Relaxed surfaces of Ta7Pd3Ni18 (P21/m)

Miller indices refer to the conventional cell with roughly a = 4.6 Å, b = 5.2 Å, c = 29.7 Å, beta = 90.0°. A slab's termination, or an adsorbate's site, needn't be the most stable one. Unless it was free, the lattice is the bulk crystal's, which may come from another functional.

A (001) slab (36 Ni, 6 Pd and 14 Ta atoms), relaxed in RPBE:
56
Lattice="4.6619 0 0 0 5.2385 0 0 0 42.8218" pbc="T T F"
Pd 1.638 3.929 7.216
Pd 3.964 2.627 7.51
Pd 3.964 5.231 7.51
Ta 1.648 1.31 7.828
Ta 3.015 3.929 9.714
Ni 3.113 1.31 9.821
Ni 0.765 2.626 9.796
Ni 0.765 5.231 9.796
Ta 1.605 1.31 11.917
Ni 3.908 2.625 11.875
Ni 1.505 3.929 11.885
Ni 3.908 5.233 11.875
Ni 3.163 1.31 14.005
Ni 0.727 2.632 14.008
Ta 3.017 3.929 14.008
Ni 0.727 5.225 14.008
Ni 3.909 0.008 16.123
Ta 1.619 1.31 16.121
Ni 3.909 2.611 16.123
Ni 1.479 3.929 16.124
Ni 3.163 1.31 18.237
Ni 0.734 2.628 18.238
Ta 3.023 3.929 18.239
Ni 0.734 5.23 18.238
Ni 3.914 0.009 20.353
Ta 1.625 1.31 20.354
Ni 3.914 2.61 20.353
Ni 1.485 3.929 20.355
Ni 3.167 1.31 22.467
Ni 0.738 2.628 22.469
Ta 3.028 3.929 22.468
Ni 0.738 5.229 22.469
Ni 3.919 0.009 24.584
Ta 1.629 1.31 24.583
Ni 3.919 2.61 24.584
Ni 1.489 3.929 24.585
Ni 3.173 1.31 26.698
Ni 0.743 2.628 26.699
Ta 3.033 3.929 26.701
Ni 0.743 5.23 26.699
Ni 3.925 0.013 28.814
Ta 1.635 1.31 28.813
Ni 3.925 2.606 28.814
Ni 1.489 3.929 28.817
Ni 0.744 0.006 30.947
Ni 3.148 1.31 30.936
Ni 0.744 2.613 30.947
Ta 3.047 3.929 30.905
Ni 3.887 0.007 33.026
Ni 3.887 2.612 33.026
Ni 1.539 3.929 33.001
Ta 1.637 1.31 33.107
Ta 3.005 3.929 34.994
Pd 0.688 0.008 35.312
Pd 0.688 2.612 35.312
Pd 3.015 1.31 35.605

A (001) slab with C added as an adsorbate (1 C, 72 Ni, 12 Pd and 28 Ta atoms), relaxed in RPBE with the first 96 atoms held:
113
Lattice="4.6619 5.2385 0 -4.6619 5.2385 0 0 0 42.8218" pbc="T T F"
Pd -3.024 3.929 5.966
Pd 1.638 3.929 5.966
Pd -0.698 2.627 6.26
Pd -0.698 5.231 6.26
Pd 3.964 5.231 6.26
Pd -0.698 7.865 6.26
Ta -3.014 6.548 6.578
Ta 1.648 6.548 6.578
Ni 0.765 2.626 8.546
Ta -1.647 3.929 8.464
Ta 3.015 3.929 8.464
Ni -3.897 5.231 8.546
Ni 0.765 5.231 8.546
Ni 0.765 7.865 8.546
Ni -1.549 6.548 8.571
Ni 3.113 6.548 8.571
Ni -0.754 2.625 10.625
Ni -3.157 3.929 10.635
Ni 1.505 3.929 10.635
Ni -0.754 5.233 10.625
Ni 3.908 5.233 10.625
Ni -0.754 7.864 10.625
Ta -3.057 6.548 10.667
Ta 1.605 6.548 10.667
Ni 0.727 2.632 12.758
Ta -1.645 3.929 12.758
Ta 3.017 3.929 12.758
Ni -3.935 5.225 12.758
Ni 0.727 5.225 12.758
Ni -1.499 6.548 12.755
Ni 3.163 6.548 12.755
Ni 0.727 7.871 12.758
Ni -0.753 2.611 14.873
Ni -3.182 3.929 14.874
Ni 1.479 3.929 14.874
Ni -0.753 5.247 14.873
Ni 3.909 5.247 14.873
Ta -3.043 6.548 14.871
Ta 1.619 6.548 14.871
Ni -0.753 7.849 14.873
Ni 0.734 2.628 16.988
Ta -1.639 3.929 16.989
Ta 3.023 3.929 16.989
Ni -3.928 5.23 16.988
Ni 0.734 5.23 16.988
Ni -1.498 6.548 16.987
Ni 3.163 6.548 16.987
Ni 0.734 7.867 16.988
Ni -0.748 2.61 19.103
Ni -3.177 3.929 19.105
Ni 1.485 3.929 19.105
Ni -0.748 5.248 19.103
Ni 3.914 5.248 19.103
Ta -3.037 6.548 19.104
Ta 1.625 6.548 19.104
Ni -0.748 7.849 19.103
Ni 0.738 2.628 21.219
Ta -1.634 3.929 21.218
Ta 3.028 3.929 21.218
Ni -3.924 5.229 21.219
Ni 0.738 5.229 21.219
Ni -1.494 6.548 21.217
Ni 3.167 6.548 21.217
Ni 0.738 7.867 21.219
Ni -0.743 2.61 23.334
Ni -3.173 3.929 23.335
Ni 1.489 3.929 23.335
Ni -0.743 5.247 23.334
Ni 3.919 5.247 23.334
Ta -3.033 6.548 23.333
Ta 1.629 6.548 23.333
Ni -0.743 7.849 23.334
Ni 0.743 2.628 25.449
Ni -3.919 5.23 25.449
Ni 0.743 5.23 25.449
Ni -1.489 6.548 25.448
Ni 3.173 6.548 25.448
Ni 0.743 7.866 25.449
Ta -1.628 3.929 25.451
Ta 3.033 3.929 25.451
Ni -0.737 2.606 27.564
Ni -3.173 3.929 27.567
Ni 1.489 3.929 27.567
Ni -0.737 5.252 27.564
Ni 3.925 5.252 27.564
Ta -3.026 6.548 27.563
Ta 1.635 6.548 27.563
Ni -0.737 7.845 27.564
Ni 0.744 2.613 29.697
Ta -1.615 3.929 29.655
Ta 3.047 3.929 29.655
Ni -3.918 5.244 29.697
Ni 0.744 5.244 29.697
Ni -1.514 6.548 29.686
Ni 3.148 6.548 29.686
Ni 0.744 7.852 29.697
Ni -3.133 3.928 31.73
Ni 1.542 3.929 31.747
Ni 3.921 5.288 31.728
Ni -0.74 7.807 31.728
Ni -0.76 2.613 31.796
Ni -0.76 5.244 31.797
Ta 1.649 6.526 31.873
Ta -3.012 6.57 31.873
Ta -1.699 3.928 33.725
Ta 3.101 3.928 33.728
Pd -3.985 5.262 34.05
Pd 0.677 7.832 34.05
Pd 0.578 2.62 34.269
Pd 0.578 5.235 34.269
Pd 2.969 6.529 34.388
Pd -1.693 6.565 34.388
C 1.725 3.928 35.216

A (001) slab with C added as an adsorbate (1 C, 72 Ni, 12 Pd and 28 Ta atoms), relaxed in RPBE with the first 96 atoms held:
113
Lattice="4.6619 5.2385 0 -4.6619 5.2385 0 0 0 42.8218" pbc="T T F"
Pd -3.024 3.929 5.966
Pd 1.638 3.929 5.966
Pd -0.698 2.627 6.26
Pd -0.698 5.231 6.26
Pd 3.964 5.231 6.26
Pd -0.698 7.865 6.26
Ta -3.014 6.548 6.578
Ta 1.648 6.548 6.578
Ni 0.765 2.626 8.546
Ta -1.647 3.929 8.464
Ta 3.015 3.929 8.464
Ni -3.897 5.231 8.546
Ni 0.765 5.231 8.546
Ni 0.765 7.865 8.546
Ni -1.549 6.548 8.571
Ni 3.113 6.548 8.571
Ni -0.754 2.625 10.625
Ni -3.157 3.929 10.635
Ni 1.505 3.929 10.635
Ni -0.754 5.233 10.625
Ni 3.908 5.233 10.625
Ni -0.754 7.864 10.625
Ta -3.057 6.548 10.667
Ta 1.605 6.548 10.667
Ni 0.727 2.632 12.758
Ta -1.645 3.929 12.758
Ta 3.017 3.929 12.758
Ni -3.935 5.225 12.758
Ni 0.727 5.225 12.758
Ni -1.499 6.548 12.755
Ni 3.163 6.548 12.755
Ni 0.727 7.871 12.758
Ni -0.753 2.611 14.873
Ni -3.182 3.929 14.874
Ni 1.479 3.929 14.874
Ni -0.753 5.247 14.873
Ni 3.909 5.247 14.873
Ta -3.043 6.548 14.871
Ta 1.619 6.548 14.871
Ni -0.753 7.849 14.873
Ni 0.734 2.628 16.988
Ta -1.639 3.929 16.989
Ta 3.023 3.929 16.989
Ni -3.928 5.23 16.988
Ni 0.734 5.23 16.988
Ni -1.498 6.548 16.987
Ni 3.163 6.548 16.987
Ni 0.734 7.867 16.988
Ni -0.748 2.61 19.103
Ni -3.177 3.929 19.105
Ni 1.485 3.929 19.105
Ni -0.748 5.248 19.103
Ni 3.914 5.248 19.103
Ta -3.037 6.548 19.104
Ta 1.625 6.548 19.104
Ni -0.748 7.849 19.103
Ni 0.738 2.628 21.219
Ta -1.634 3.929 21.218
Ta 3.028 3.929 21.218
Ni -3.924 5.229 21.219
Ni 0.738 5.229 21.219
Ni -1.494 6.548 21.217
Ni 3.167 6.548 21.217
Ni 0.738 7.867 21.219
Ni -0.743 2.61 23.334
Ni -3.173 3.929 23.335
Ni 1.489 3.929 23.335
Ni -0.743 5.247 23.334
Ni 3.919 5.247 23.334
Ta -3.033 6.548 23.333
Ta 1.629 6.548 23.333
Ni -0.743 7.849 23.334
Ni 0.743 2.628 25.449
Ni -3.919 5.23 25.449
Ni 0.743 5.23 25.449
Ni -1.489 6.548 25.448
Ni 3.173 6.548 25.448
Ni 0.743 7.866 25.449
Ta -1.628 3.929 25.451
Ta 3.033 3.929 25.451
Ni -0.737 2.606 27.564
Ni -3.173 3.929 27.567
Ni 1.489 3.929 27.567
Ni -0.737 5.252 27.564
Ni 3.925 5.252 27.564
Ta -3.026 6.548 27.563
Ta 1.635 6.548 27.563
Ni -0.737 7.845 27.564
Ni 0.744 2.613 29.697
Ta -1.615 3.929 29.655
Ta 3.047 3.929 29.655
Ni -3.918 5.244 29.697
Ni 0.744 5.244 29.697
Ni -1.514 6.548 29.686
Ni 3.148 6.548 29.686
Ni 0.744 7.852 29.697
Ni -3.144 3.919 31.734
Ni 1.524 3.927 31.722
Ni 3.915 5.282 31.716
Ni -0.778 7.855 31.749
Ni -0.769 2.618 31.781
Ni -0.783 5.252 31.814
Ta -3.026 6.557 31.846
Ta 1.656 6.533 31.893
Ta -1.72 3.839 33.764
Ta 2.977 3.978 33.784
Pd -4.029 5.184 33.998
Pd 0.643 7.782 34.042
Pd 0.635 5.161 34.082
Pd 0.532 2.516 34.201
Pd -1.655 6.441 34.427
Pd 2.922 6.48 34.681
C 2.158 2.831 35.25

A (001) slab with C added as an adsorbate (1 C, 72 Ni, 12 Pd and 28 Ta atoms), relaxed in RPBE with the first 96 atoms held:
113
Lattice="4.6619 5.2385 0 -4.6619 5.2385 0 0 0 42.8218" pbc="T T F"
Pd -3.024 3.929 5.966
Pd 1.638 3.929 5.966
Pd -0.698 2.627 6.26
Pd -0.698 5.231 6.26
Pd 3.964 5.231 6.26
Pd -0.698 7.865 6.26
Ta -3.014 6.548 6.578
Ta 1.648 6.548 6.578
Ni 0.765 2.626 8.546
Ta -1.647 3.929 8.464
Ta 3.015 3.929 8.464
Ni -3.897 5.231 8.546
Ni 0.765 5.231 8.546
Ni 0.765 7.865 8.546
Ni -1.549 6.548 8.571
Ni 3.113 6.548 8.571
Ni -0.754 2.625 10.625
Ni -3.157 3.929 10.635
Ni 1.505 3.929 10.635
Ni -0.754 5.233 10.625
Ni 3.908 5.233 10.625
Ni -0.754 7.864 10.625
Ta -3.057 6.548 10.667
Ta 1.605 6.548 10.667
Ni 0.727 2.632 12.758
Ta -1.645 3.929 12.758
Ta 3.017 3.929 12.758
Ni -3.935 5.225 12.758
Ni 0.727 5.225 12.758
Ni -1.499 6.548 12.755
Ni 3.163 6.548 12.755
Ni 0.727 7.871 12.758
Ni -0.753 2.611 14.873
Ni -3.182 3.929 14.874
Ni 1.479 3.929 14.874
Ni -0.753 5.247 14.873
Ni 3.909 5.247 14.873
Ta -3.043 6.548 14.871
Ta 1.619 6.548 14.871
Ni -0.753 7.849 14.873
Ni 0.734 2.628 16.988
Ta -1.639 3.929 16.989
Ta 3.023 3.929 16.989
Ni -3.928 5.23 16.988
Ni 0.734 5.23 16.988
Ni -1.498 6.548 16.987
Ni 3.163 6.548 16.987
Ni 0.734 7.867 16.988
Ni -0.748 2.61 19.103
Ni -3.177 3.929 19.105
Ni 1.485 3.929 19.105
Ni -0.748 5.248 19.103
Ni 3.914 5.248 19.103
Ta -3.037 6.548 19.104
Ta 1.625 6.548 19.104
Ni -0.748 7.849 19.103
Ni 0.738 2.628 21.219
Ta -1.634 3.929 21.218
Ta 3.028 3.929 21.218
Ni -3.924 5.229 21.219
Ni 0.738 5.229 21.219
Ni -1.494 6.548 21.217
Ni 3.167 6.548 21.217
Ni 0.738 7.867 21.219
Ni -0.743 2.61 23.334
Ni -3.173 3.929 23.335
Ni 1.489 3.929 23.335
Ni -0.743 5.247 23.334
Ni 3.919 5.247 23.334
Ta -3.033 6.548 23.333
Ta 1.629 6.548 23.333
Ni -0.743 7.849 23.334
Ni 0.743 2.628 25.449
Ni -3.919 5.23 25.449
Ni 0.743 5.23 25.449
Ni -1.489 6.548 25.448
Ni 3.173 6.548 25.448
Ni 0.743 7.866 25.449
Ta -1.628 3.929 25.451
Ta 3.033 3.929 25.451
Ni -0.737 2.606 27.564
Ni -3.173 3.929 27.567
Ni 1.489 3.929 27.567
Ni -0.737 5.252 27.564
Ni 3.925 5.252 27.564
Ta -3.026 6.548 27.563
Ta 1.635 6.548 27.563
Ni -0.737 7.845 27.564
Ni 0.744 2.613 29.697
Ta -1.615 3.929 29.655
Ta 3.047 3.929 29.655
Ni -3.918 5.244 29.697
Ni 0.744 5.244 29.697
Ni -1.514 6.548 29.686
Ni 3.148 6.548 29.686
Ni 0.744 7.852 29.697
Ni -3.149 3.933 31.741
Ni 1.513 3.924 31.741
Ni -0.794 2.623 31.797
Ni -0.806 5.245 31.774
Ni 3.868 5.235 31.797
Ta -3.031 6.548 31.835
Ni -0.806 7.852 31.774
Ta 1.627 6.548 31.865
Ta 2.889 3.902 33.767
Ta -1.773 3.956 33.767
Pd 0.598 5.253 34.032
Pd 0.598 7.843 34.032
Pd 0.548 2.628 34.119
Pd -4.114 5.23 34.119
Pd -1.758 6.548 34.599
Pd 2.889 6.548 34.858
C 0.093 1.31 35.492

A (001) slab with O added as an adsorbate (72 Ni, 1 O, 12 Pd and 28 Ta atoms), relaxed in RPBE with the first 96 atoms held:
113
Lattice="4.6619 5.2385 0 -4.6619 5.2385 0 0 0 42.8218" pbc="T T F"
Pd -3.024 3.929 5.966
Pd 1.638 3.929 5.966
Pd -0.698 2.627 6.26
Pd -0.698 5.231 6.26
Pd 3.964 5.231 6.26
Pd -0.698 7.865 6.26
Ta -3.014 6.548 6.578
Ta 1.648 6.548 6.578
Ni 0.765 2.626 8.546
Ta -1.647 3.929 8.464
Ta 3.015 3.929 8.464
Ni -3.897 5.231 8.546
Ni 0.765 5.231 8.546
Ni 0.765 7.865 8.546
Ni -1.549 6.548 8.571
Ni 3.113 6.548 8.571
Ni -0.754 2.625 10.625
Ni -3.157 3.929 10.635
Ni 1.505 3.929 10.635
Ni -0.754 5.233 10.625
Ni 3.908 5.233 10.625
Ni -0.754 7.864 10.625
Ta -3.057 6.548 10.667
Ta 1.605 6.548 10.667
Ni 0.727 2.632 12.758
Ta -1.645 3.929 12.758
Ta 3.017 3.929 12.758
Ni -3.935 5.225 12.758
Ni 0.727 5.225 12.758
Ni -1.499 6.548 12.755
Ni 3.163 6.548 12.755
Ni 0.727 7.871 12.758
Ni -0.753 2.611 14.873
Ni -3.182 3.929 14.874
Ni 1.479 3.929 14.874
Ni -0.753 5.247 14.873
Ni 3.909 5.247 14.873
Ta -3.043 6.548 14.871
Ta 1.619 6.548 14.871
Ni -0.753 7.849 14.873
Ni 0.734 2.628 16.988
Ta -1.639 3.929 16.989
Ta 3.023 3.929 16.989
Ni -3.928 5.23 16.988
Ni 0.734 5.23 16.988
Ni -1.498 6.548 16.987
Ni 3.163 6.548 16.987
Ni 0.734 7.867 16.988
Ni -0.748 2.61 19.103
Ni -3.177 3.929 19.105
Ni 1.485 3.929 19.105
Ni -0.748 5.248 19.103
Ni 3.914 5.248 19.103
Ta -3.037 6.548 19.104
Ta 1.625 6.548 19.104
Ni -0.748 7.849 19.103
Ni 0.738 2.628 21.219
Ta -1.634 3.929 21.218
Ta 3.028 3.929 21.218
Ni -3.924 5.229 21.219
Ni 0.738 5.229 21.219
Ni -1.494 6.548 21.217
Ni 3.167 6.548 21.217
Ni 0.738 7.867 21.219
Ni -0.743 2.61 23.334
Ni -3.173 3.929 23.335
Ni 1.489 3.929 23.335
Ni -0.743 5.247 23.334
Ni 3.919 5.247 23.334
Ta -3.033 6.548 23.333
Ta 1.629 6.548 23.333
Ni -0.743 7.849 23.334
Ni 0.743 2.628 25.449
Ni -3.919 5.23 25.449
Ni 0.743 5.23 25.449
Ni -1.489 6.548 25.448
Ni 3.173 6.548 25.448
Ni 0.743 7.866 25.449
Ta -1.628 3.929 25.451
Ta 3.033 3.929 25.451
Ni -0.737 2.606 27.564
Ni -3.173 3.929 27.567
Ni 1.489 3.929 27.567
Ni -0.737 5.252 27.564
Ni 3.925 5.252 27.564
Ta -3.026 6.548 27.563
Ta 1.635 6.548 27.563
Ni -0.737 7.845 27.564
Ni 0.744 2.613 29.697
Ta -1.615 3.929 29.655
Ta 3.047 3.929 29.655
Ni -3.918 5.244 29.697
Ni 0.744 5.244 29.697
Ni -1.514 6.548 29.686
Ni 3.148 6.548 29.686
Ni 0.744 7.852 29.697
Ni -3.133 3.929 31.721
Ni 1.494 3.929 31.747
Ni -0.766 2.606 31.75
Ni 3.864 5.231 31.779
Ni -0.766 5.252 31.75
Ta 1.636 6.533 31.831
Ta -3.026 6.564 31.832
Ni -0.798 7.865 31.779
Ta -1.64 3.929 33.697
Pd 0.707 2.61 34.041
Pd -3.953 5.246 33.99
Pd 0.707 5.248 34.041
Pd 0.708 7.851 33.989
Ta 3.011 3.929 34.186
Pd -1.628 6.492 34.261
Pd 3.034 6.605 34.259
O 3.414 3.93 35.904

A (001) slab (72 Ni, 12 Pd and 28 Ta atoms), relaxed in RPBE with the first 96 atoms held:
112
Lattice="4.6619 5.2385 0 -4.6619 5.2385 0 0 0 42.8218" pbc="T T F"
Pd -3.024 3.929 5.966
Pd 1.638 3.929 5.966
Pd -0.698 2.627 6.26
Pd -0.698 5.231 6.26
Pd 3.964 5.231 6.26
Pd -0.698 7.865 6.26
Ta -3.014 6.548 6.578
Ta 1.648 6.548 6.578
Ni 0.765 2.626 8.546
Ta -1.647 3.929 8.464
Ta 3.015 3.929 8.464
Ni -3.897 5.231 8.546
Ni 0.765 5.231 8.546
Ni 0.765 7.865 8.546
Ni -1.549 6.548 8.571
Ni 3.113 6.548 8.571
Ni -0.754 2.625 10.625
Ni -3.157 3.929 10.635
Ni 1.505 3.929 10.635
Ni -0.754 5.233 10.625
Ni 3.908 5.233 10.625
Ni -0.754 7.864 10.625
Ta -3.057 6.548 10.667
Ta 1.605 6.548 10.667
Ni 0.727 2.632 12.758
Ta -1.645 3.929 12.758
Ta 3.017 3.929 12.758
Ni -3.935 5.225 12.758
Ni 0.727 5.225 12.758
Ni -1.499 6.548 12.755
Ni 3.163 6.548 12.755
Ni 0.727 7.871 12.758
Ni -0.753 2.611 14.873
Ni -3.182 3.929 14.874
Ni 1.479 3.929 14.874
Ni -0.753 5.247 14.873
Ni 3.909 5.247 14.873
Ta -3.043 6.548 14.871
Ta 1.619 6.548 14.871
Ni -0.753 7.849 14.873
Ni 0.734 2.628 16.988
Ta -1.639 3.929 16.989
Ta 3.023 3.929 16.989
Ni -3.928 5.23 16.988
Ni 0.734 5.23 16.988
Ni -1.498 6.548 16.987
Ni 3.163 6.548 16.987
Ni 0.734 7.867 16.988
Ni -0.748 2.61 19.103
Ni -3.177 3.929 19.105
Ni 1.485 3.929 19.105
Ni -0.748 5.248 19.103
Ni 3.914 5.248 19.103
Ta -3.037 6.548 19.104
Ta 1.625 6.548 19.104
Ni -0.748 7.849 19.103
Ni 0.738 2.628 21.219
Ta -1.634 3.929 21.218
Ta 3.028 3.929 21.218
Ni -3.924 5.229 21.219
Ni 0.738 5.229 21.219
Ni -1.494 6.548 21.217
Ni 3.167 6.548 21.217
Ni 0.738 7.867 21.219
Ni -0.743 2.61 23.334
Ni -3.173 3.929 23.335
Ni 1.489 3.929 23.335
Ni -0.743 5.247 23.334
Ni 3.919 5.247 23.334
Ta -3.033 6.548 23.333
Ta 1.629 6.548 23.333
Ni -0.743 7.849 23.334
Ni 0.743 2.628 25.449
Ni -3.919 5.23 25.449
Ni 0.743 5.23 25.449
Ni -1.489 6.548 25.448
Ni 3.173 6.548 25.448
Ni 0.743 7.866 25.449
Ta -1.628 3.929 25.451
Ta 3.033 3.929 25.451
Ni -0.737 2.606 27.564
Ni -3.173 3.929 27.567
Ni 1.489 3.929 27.567
Ni -0.737 5.252 27.564
Ni 3.925 5.252 27.564
Ta -3.026 6.548 27.563
Ta 1.635 6.548 27.563
Ni -0.737 7.845 27.564
Ni 0.744 2.613 29.697
Ta -1.615 3.929 29.655
Ta 3.047 3.929 29.655
Ni -3.918 5.244 29.697
Ni 0.744 5.244 29.697
Ni -1.514 6.548 29.686
Ni 3.148 6.548 29.686
Ni 0.744 7.852 29.697
Ni -0.776 2.612 31.775
Ni -3.125 3.929 31.75
Ni 1.536 3.929 31.75
Ni -0.776 5.246 31.775
Ni 3.886 5.246 31.775
Ni -0.776 7.851 31.775
Ta -3.027 6.548 31.857
Ta 1.635 6.548 31.857
Ta -1.658 3.929 33.741
Ta 3.003 3.929 33.741
Pd 0.688 2.612 34.064
Pd -3.974 5.246 34.064
Pd 0.687 5.246 34.064
Pd 0.687 7.85 34.064
Pd -1.646 6.548 34.358
Pd 3.016 6.548 34.357
